Relaxed crystal structures

CuFeF5 (P-1), relaxed in r2SCAN+U:
{"group": "P-1", "cell": {"a": 3.851, "b": 4.945, "c": 5.217, "alpha": 93.35, "beta": 104.5, "gamma": 108.1}, "sites": [["Cu", "1a", 0, 0, 0], ["Fe", "1g", 0, 0.5, 0.5], ["F", "1h", 0.5, 0.5, 0.5], ["F", "2i", 0.0626, 0.8178, 0.3018], ["F", "2i", 0.2159, 0.7642, 0.8349]]}

LiCuFeF6 (Pc), relaxed in r2SCAN+U:
{"group": "Pn", "cell": {"a": 4.615, "b": 4.628, "c": 9.239, "beta": 92.5}, "sites": [["Li", "2a", 0, 0.2659, 0], ["Fe", "2a", 0.0095, 0.2362, 0.3348], ["Cu", "2a", 0.0031, 0.248, 0.6695], ["F", "2a", 0.1982, 0.0475, 0.1736], ["F", "2a", 0.8011, 0.4493, 0.1787], ["F", "2a", 0.2038, 0.0258, 0.4864], ["F", "2a", 0.8168, 0.423, 0.5008], ["F", "2a", 0.2027, 0.0585, 0.828], ["F", "2a", 0.7989, 0.4751, 0.8436]]}

CuFeOF3 (C2), relaxed in r2SCAN+U:
{"group": "C2", "cell": {"a": 6.81, "b": 6.367, "c": 3.116, "beta": 94.41}, "sites": [["Fe", "2a", 0, 0, 0], ["Cu", "2b", 0, 0.4607, 0.5], ["O", "2b", 0, 0.1696, 0.5], ["F", "2b", 0, 0.7672, 0.5], ["F", "4c", 0.2884, 0.9653, 0.0439]]}

NiFe2F7 (C2), relaxed in r2SCAN+U:
{"group": "C2", "cell": {"a": 5.23, "b": 20.053, "c": 4.522, "beta": 89.77}, "sites": [["Ni", "2b", 0, 0.005, 0.5], ["Ni", "2b", 0, 0.2884, 0.5], ["Fe", "2a", 0, 0.1375, 0], ["Fe", "2a", 0, 0.7143, 0], ["Fe", "2a", 0, 0.8605, 0], ["Fe", "2a", 0, 0.4427, 0], ["F", "4c", 0.3171, 0.9979, 0.253], ["F", "4c", 0.3496, 0.573, 0.2486], ["F", "4c", 0.2963, 0.1503, 0.2346], ["F", "4c", 0.3477, 0.7178, 0.2387], ["F", "4c", 0.3269, 0.2911, 0.2562], ["F", "4c", 0.3527, 0.8638, 0.2338], ["F", "4c", 0.3173, 0.4333, 0.2424]]}

LiCuFeF6 (C2), relaxed in r2SCAN+U:
{"group": "C2", "cell": {"a": 5.098, "b": 8.359, "c": 4.481, "beta": 93.18}, "sites": [["Fe", "2a", 0, 0, 0], ["Cu", "2b", 0, 0.3343, 0.5], ["Li", "2b", 0, 0.6752, 0.5], ["F", "4c", 0.3293, 1.0011, 0.259], ["F", "4c", 0.1517, 0.1674, 0.7492], ["F", "4c", 0.1462, 0.8412, 0.7559]]}

LiCuFeF6 (P2), relaxed in r2SCAN+U:
{"group": "P2", "cell": {"a": 5.077, "b": 8.37, "c": 4.526, "beta": 93.66}, "sites": [["Fe", "1a", 0, 0.997, 0], ["Fe", "1c", 0.5, 0.5193, 0], ["Cu", "1b", 0, 0.3335, 0.5], ["Cu", "1d", 0.5, 0.8528, 0.5], ["Li", "1b", 0, 0.676, 0.5], ["Li", "1c", 0.5, 0.1838, 0], ["F", "2e", 0.336, 0.0113, 0.2381], ["F", "2e", 0.1483, 0.1692, 0.7608], ["F", "2e", 0.6493, 0.3542, 0.7763], ["F", "2e", 0.8282, 0.5059, 0.2674], ["F", "2e", 0.6496, 0.6836, 0.7489], ["F", "2e", 0.1448, 0.8438, 0.75]]}

CuFeF4 (Pc), relaxed in r2SCAN+U:
{"group": "Pc", "cell": {"a": 5.251, "b": 4.686, "c": 5.726, "beta": 85.7}, "sites": [["Fe", "2a", 0, 0.2551, 0.25], ["Cu", "2a", 0.5076, 0.7517, 0.4385], ["F", "2a", 0.1762, 0.5177, 0.4798], ["F", "2a", 0.6772, 0.4978, 0.2238], ["F", "2a", 0.3406, 1.0233, 0.1832], ["F", "2a", 0.8382, 0.9736, 0.4749]]}

CuFeF4 (C2/m), relaxed in r2SCAN+U:
{"group": "C2/m", "cell": {"a": 6.67, "b": 6.445, "c": 3.316, "beta": 94.87}, "sites": [["Cu", "2a", 0, 0, 0], ["Fe", "2d", 0, 0.5, 0.5], ["F", "4g", 0, 0.2973, 0], ["F", "4i", 0.2019, 0, 0.4519]]}

CuFeF5 (C2), relaxed in r2SCAN+U:
{"group": "C2", "cell": {"a": 4.926, "b": 14.179, "c": 4.756, "beta": 94.97}, "sites": [["Fe", "2a", 0, 0.994, 0], ["Fe", "2a", 0, 0.2167, 0], ["Cu", "2b", 0, 0.5979, 0.5], ["Cu", "2b", 0, 0.8144, 0.5], ["F", "4c", 0.3195, 0.0081, 0.261], ["F", "4c", 0.3493, 0.6051, 0.2002], ["F", "4c", 0.3315, 0.2045, 0.2814], ["F", "4c", 0.3274, 0.7958, 0.2316], ["F", "4c", 0.3496, 0.4063, 0.2436]]}
